Relaxed structures from a DFT study of the aqueous cleavage of the Si-N bond of Si(NH2)2(OH)-NHSiH3 (a cluster model of silicon nitride) by water (helped by ethylenediamine); 3 further explicit waters

They can include metastable forms and fragments. Learned potentials proposed many of the starting structures.

The reactants' complex (2 C, 25 H, 5 N, 5 O and 2 Si atoms, singlet), relaxed in B3LYP-D4 in a continuum of water:
39
pbc="F F F"
N 0.005 -2.345 1.728
Si 1.294 -1.287 1.172
N 2.696 -1.13 2.17
O 0.648 0.169 0.954
N 1.894 -2.094 -0.242
Si 3.484 -2.031 -0.905
O 1.918 1.784 -0.695
N -1.99 3.021 -1.618
C -2.253 2.449 -0.29
C -2.578 0.965 -0.361
N -1.415 0.141 -0.775
O 0.144 1.735 -2.862
O -1.772 -2.68 -0.387
O -0.827 1.135 2.933
H -0.564 -1.962 2.485
H 0.296 -3.285 2.005
H 2.694 -0.425 2.905
H 3.191 -1.962 2.487
H -0.605 0.207 -0.077
H 1.206 -2.592 -0.805
H 3.981 -0.635 -1.055
H 3.45 -2.662 -2.25
H 4.493 -2.756 -0.085
H 2.775 1.373 -0.883
H 1.467 1.16 -0.044
H -1.74 4.007 -1.527
H -2.841 2.996 -2.186
H -3.097 2.944 0.223
H -1.361 2.601 0.338
H -2.894 0.607 0.628
H -3.4 0.78 -1.068
H -1.666 -0.868 -0.813
H -1.042 0.426 -1.693
H 0.827 1.75 -2.152
H -0.612 2.263 -2.476
H -1.162 -2.609 0.408
H -2.633 -2.937 -0.026
H -1.742 0.979 2.658
H -0.272 0.77 2.18

The products' complex (2 C, 25 H, 5 N, 5 O and 2 Si atoms, singlet), relaxed in B3LYP-D4 in a continuum of water:
39
pbc="F F F"
N -0.828 -2.897 0.974
Si 0.631 -1.982 0.927
N 2.082 -2.675 1.593
O 0.888 -1.757 -0.676
N -3.066 -1.016 -0.096
Si -3.105 -0.65 -1.79
O 2.969 -0.154 -1.236
N 1.532 2.095 -0.632
C 0.21 1.838 -1.217
C -0.826 2.944 -1.028
N -1.145 3.165 0.391
O 0.445 -0.629 1.824
O -1.783 0.805 1.654
O 4.238 -0.946 1.128
H -1.194 -3.148 1.892
H -0.892 -3.708 0.358
H 2.382 -3.552 1.163
H 2.077 -2.81 2.605
H 1.673 -1.197 -0.935
H -3.966 -1.207 0.348
H -3.9 0.587 -1.993
H -3.71 -1.712 -2.644
H -1.713 -0.436 -2.244
H 2.514 0.717 -1.005
H 3.53 -0.365 -0.455
H 1.475 2.182 0.385
H 1.918 2.975 -0.981
H -0.172 0.9 -0.788
H 0.339 1.664 -2.297
H -0.469 3.868 -1.522
H -1.753 2.64 -1.542
H -2.383 -1.729 0.207
H -1.909 3.838 0.478
H -0.397 -0.089 1.749
H -0.349 3.589 0.875
H -1.569 1.672 1.189
H -2.299 0.268 0.998
H 3.498 -1.59 1.324
H 5.028 -1.496 1.02

An intermediate (2 C, 25 H, 5 N, 5 O and 2 Si atoms, singlet), relaxed in B3LYP-D4 in a continuum of water:
39
pbc="F F F"
N 3.197 -0.114 0.539
Si 1.374 0.337 1.322
N -0.449 0.875 2.106
O 1.252 1.604 0.25
N 2.155 0.736 2.83
Si 1.607 1.322 4.356
O -1.661 -2.065 0.958
N -0.298 1.154 -1.928
C -1.685 0.931 -1.498
C -2.692 0.677 -2.618
N -2.364 -0.531 -3.392
O 1.149 -2.075 -1.425
O 0.81 -1.116 0.95
O -1.547 -2.683 -1.83
H 3.652 -0.906 1.004
H 3.862 0.665 0.544
H -1.13 0.745 1.354
H -0.778 0.285 2.876
H 1.729 -2.846 -1.349
H 3.163 0.585 2.835
H 0.614 0.418 4.998
H 0.946 2.653 4.257
H 2.787 1.443 5.248
H -1.756 -2.298 0.01
H -0.736 -1.674 1.004
H 0.075 0.327 -2.398
H -0.247 1.923 -2.599
H -2.013 1.814 -0.925
H -1.687 0.077 -0.804
H -3.685 0.533 -2.162
H -2.757 1.576 -3.261
H -1.566 -0.355 -4.007
H -3.14 -0.771 -4.012
H 0.682 1.444 -0.573
H -0.576 -2.527 -1.755
H 3.073 -0.389 -0.439
H -0.542 1.852 2.4
H 1.059 -1.707 -0.476
H -1.876 -1.918 -2.387

An intermediate (2 C, 25 H, 5 N, 5 O and 2 Si atoms, singlet), relaxed in B3LYP-D4 in a continuum of water:
39
pbc="F F F"
N 0.746 -1.703 2.02
Si 0.49 0.248 1.353
N 2.223 0.238 1.1
O -0.5 -0.458 0.204
N -0.226 0.594 2.905
Si -0.877 2.093 3.452
O 2.946 -1.53 -1.069
N -0.581 0.522 -2.308
C 0.369 -0.041 -3.282
C 0.193 -1.546 -3.443
N 0.528 -2.286 -2.219
O -3.166 -0.021 0.58
O 0.246 1.862 0.71
O -2.246 2.59 -0.228
H -0.157 -2.144 2.217
H 1.19 -2.267 1.291
H 2.669 -0.892 -0.367
H 2.664 1.134 0.901
H -3.351 0.019 1.53
H -0.256 -0.146 3.603
H 0.078 3.228 3.335
H -1.201 1.925 4.895
H -2.127 2.505 2.763
H 0.867 2.542 1.003
H 2.09 -1.816 -1.5
H -0.505 -0.039 -0.723
H -1.539 0.409 -2.65
H 1.389 0.176 -2.927
H 0.261 0.427 -4.277
H -0.84 -1.75 -3.787
H 0.867 -1.886 -4.245
H 0.454 -3.291 -2.386
H -0.135 -2.069 -1.472
H -0.434 1.528 -2.217
H -2.203 -0.252 0.518
H 1.317 -1.804 2.864
H 2.811 -0.28 1.751
H -1.332 2.407 0.095
H -2.723 1.769 0.009

An intermediate (2 C, 25 H, 5 N, 5 O and 2 Si atoms, singlet), relaxed in B3LYP-D4 in a continuum of water:
39
pbc="F F F"
N 1.831 -0.747 -0.21
Si 1.335 0.906 0.165
N 1.963 2.325 -0.7
O -0.052 0.777 -1.054
N 0.11 1.172 1.395
Si 0.347 1.162 3.092
O -1.547 3.079 -1.076
N -0.697 -3.851 -0.974
C -1.239 -2.827 -1.876
C -2.327 -1.996 -1.211
N -1.791 -1.098 -0.152
O 0.3 -2.568 1.298
O 0.557 4.509 0.26
O 2.638 0.98 1.383
H 1.558 -1.131 -1.113
H 2.807 -0.975 -0.028
H 1.699 2.428 -1.679
H 2.963 2.5 -0.61
H 0.237 0.598 -1.96
H -0.846 1.337 1.09
H 0.906 -0.109 3.63
H -0.991 1.345 3.725
H 1.212 2.26 3.61
H -0.937 3.684 -0.604
H -1.04 2.229 -1.101
H 0.066 -4.351 -1.436
H -1.412 -4.553 -0.769
H -0.414 -2.168 -2.194
H -1.677 -3.26 -2.793
H -2.82 -1.359 -1.958
H -3.09 -2.645 -0.755
H -2.549 -0.605 0.331
H -1.244 -1.615 0.563
H 0.896 -1.903 0.85
H 0.005 -3.148 0.541
H 0.433 4.382 1.213
H 1.117 3.723 -0.03
H -1.133 -0.363 -0.557
H 2.827 1.875 1.696

An intermediate (2 C, 25 H, 5 N, 5 O and 2 Si atoms, singlet), relaxed in B3LYP-D4 in a continuum of water:
39
pbc="F F F"
N 0.541 -0.877 1.813
Si 0.91 0.226 0.526
N 2.06 1.268 1.811
O 2.172 0.005 -0.464
N -0.326 -0.858 -0.661
Si 0.052 -2.59 -0.87
O 3.727 2.059 -0.967
N -2.397 1.693 -0.958
C -3.526 1.579 -0.019
C -3.276 0.541 1.07
N -2.991 -0.782 0.501
O 0.021 1.616 0.316
O 1.92 -0.71 -2.957
O 4.115 -1.526 0.408
H 0.866 -0.717 2.763
H -0.316 -1.423 1.829
H 2.516 2.038 1.313
H 2.813 0.701 2.21
H 2.033 -0.446 -1.986
H -1.32 -0.785 -0.312
H -0.708 -3.312 0.175
H 1.494 -2.856 -0.723
H -0.413 -3.03 -2.206
H 3.211 2.658 -1.525
H 3.111 1.28 -0.787
H -2.427 0.933 -1.639
H -2.483 2.553 -1.502
H -4.469 1.336 -0.545
H -3.673 2.557 0.465
H -4.156 0.534 1.742
H -2.407 0.843 1.676
H -2.875 -1.469 1.248
H -0.31 -0.391 -1.573
H 1.543 1.681 2.592
H -0.857 1.607 -0.176
H -3.781 -1.107 -0.062
H 3.737 -2.415 0.471
H 3.353 -0.951 0.082
H 2.517 -1.462 -3.081

An intermediate (2 C, 25 H, 5 N, 5 O and 2 Si atoms, singlet), relaxed in B3LYP-D4 in a continuum of water:
39
pbc="F F F"
N 0.503 -0.965 2.227
Si 0.917 -0.183 0.748
N 2.287 0.883 1.689
O 2.08 -0.792 -0.276
N -0.434 -1.32 -0.184
Si -0.283 -3.102 -0.1
O 3.259 1.619 -2.999
N -2.203 1.342 -0.976
C -3.312 1.535 -0.025
C -3.143 0.711 1.247
N -3.009 -0.723 0.952
O 0.217 1.231 0.249
O 1.571 -0.611 -3.008
O 3.926 0.954 -0.598
H 0.899 -0.68 3.119
H -0.374 -1.457 2.369
H 2.988 1.198 0.985
H 2.808 0.352 2.393
H 1.699 -0.791 -2.049
H -1.405 -1.071 0.171
H -0.99 -3.683 -1.265
H -0.941 -3.53 1.153
H 1.135 -3.506 -0.116
H 3.563 1.393 -2.042
H 2.81 2.474 -2.93
H -2.337 0.477 -1.503
H -2.21 2.09 -1.672
H -4.289 1.295 -0.487
H -3.345 2.598 0.258
H -4.001 0.927 1.909
H -2.233 1.033 1.778
H -2.964 -1.257 1.822
H -0.423 -1.026 -1.167
H 1.896 1.704 2.158
H -0.677 1.241 -0.223
H -3.835 -1.063 0.454
H 4.848 0.672 -0.518
H 2.894 -0.174 -0.408
H 2.107 0.204 -3.138
